Relaxed crystal structures

InRhO3 (R-3), relaxed in r2SCAN:
{"group": "R-3", "cell": {"a": 5.348, "c": 14.154}, "sites": [["In", "6c", 0, 0, 0.3638], ["Rh", "6c", 0, 0, 0.1569], ["O", "18f", 0.3056, 0.0165, 0.2469]]}

Ag3In2AlO6 (C2/m), relaxed in r2SCAN:
{"group": "C2/m", "cell": {"a": 5.454, "b": 9.455, "c": 6.496, "beta": 106.32}, "sites": [["Al", "2a", 0, 0, 0], ["In", "4g", 0, 0.3334, 0], ["Ag", "2d", 0, 0.5, 0.5], ["Ag", "4h", 0, 0.1576, 0.5], ["O", "4i", 0.3564, 0, 0.1654], ["O", "8j", 0.9049, 0.1508, 0.1651]]}

Cu3In2AlO6 (C2/m), relaxed in r2SCAN:
{"group": "C2/m", "cell": {"a": 5.461, "b": 9.477, "c": 6.006, "beta": 107.88}, "sites": [["Al", "2a", 0, 0, 0], ["In", "4g", 0, 0.3332, 0], ["Cu", "2d", 0, 0.5, 0.5], ["Cu", "4h", 0, 0.1473, 0.5], ["O", "4i", 0.3617, 0, 0.1798], ["O", "8j", 0.9105, 0.1498, 0.1789]]}

LiInO2 (Pna21), relaxed in r2SCAN:
{"group": "Pna2_1", "cell": {"a": 5.91, "b": 6.637, "c": 5.194}, "sites": [["In", "4a", 0.1025, 0.1254, 0], ["Li", "4a", 0.4205, 0.1246, 0.5035], ["O", "4a", 0.4313, 0.1206, 0.8798], ["O", "4a", 0.0872, 0.1258, 0.4014]]}

Mg2In3AlO8 (C2/m), relaxed in r2SCAN:
{"group": "C2/m", "cell": {"a": 10.65, "b": 6.092, "c": 6.199, "beta": 125.69}, "sites": [["Al", "2a", 0, 0, 0], ["In", "2c", 0, 0, 0.5], ["Mg", "4e", 0.25, 0.25, 0], ["In", "4i", 0.3677, 0, 0.6234], ["O", "4i", 0.226, 0, 0.212], ["O", "4i", 0.242, 0, 0.7748], ["O", "8j", 0.0074, 0.2227, 0.7796]]}

AgIn2AlO5 (P-6m2), relaxed in r2SCAN:
{"group": "P-6m2", "cell": {"a": 3.264, "c": 12.254}, "sites": [["Al", "1c", "1/3", "2/3", 0], ["O", "1a", 0, 0, 0], ["O", "2h", "1/3", "2/3", 0.153], ["In", "2g", 0, 0, 0.2416], ["O", "2i", "2/3", "1/3", 0.3298], ["Ag", "1f", "2/3", "1/3", 0.5]]}

CuIn2AlO5 (P-6m2), relaxed in r2SCAN:
{"group": "P-6m2", "cell": {"a": 3.272, "c": 11.714}, "sites": [["Al", "1c", "1/3", "2/3", 0], ["O", "1a", 0, 0, 0], ["O", "2h", "1/3", "2/3", 0.1599], ["In", "2g", 0, 0, 0.2521], ["O", "2i", "2/3", "1/3", 0.3437], ["Cu", "1f", "2/3", "1/3", 0.5]]}

NaAgIn2O4 (P63/mmc), relaxed in r2SCAN:
{"group": "P6_3/mmc", "cell": {"a": 3.261, "c": 23.52}, "sites": [["Na", "2a", 0, 0, 0], ["Ag", "2b", 0, 0, 0.25], ["In", "4f", "1/3", "2/3", 0.6153], ["O", "4f", "1/3", "2/3", 0.0659], ["O", "4e", 0, 0, 0.1613]]}
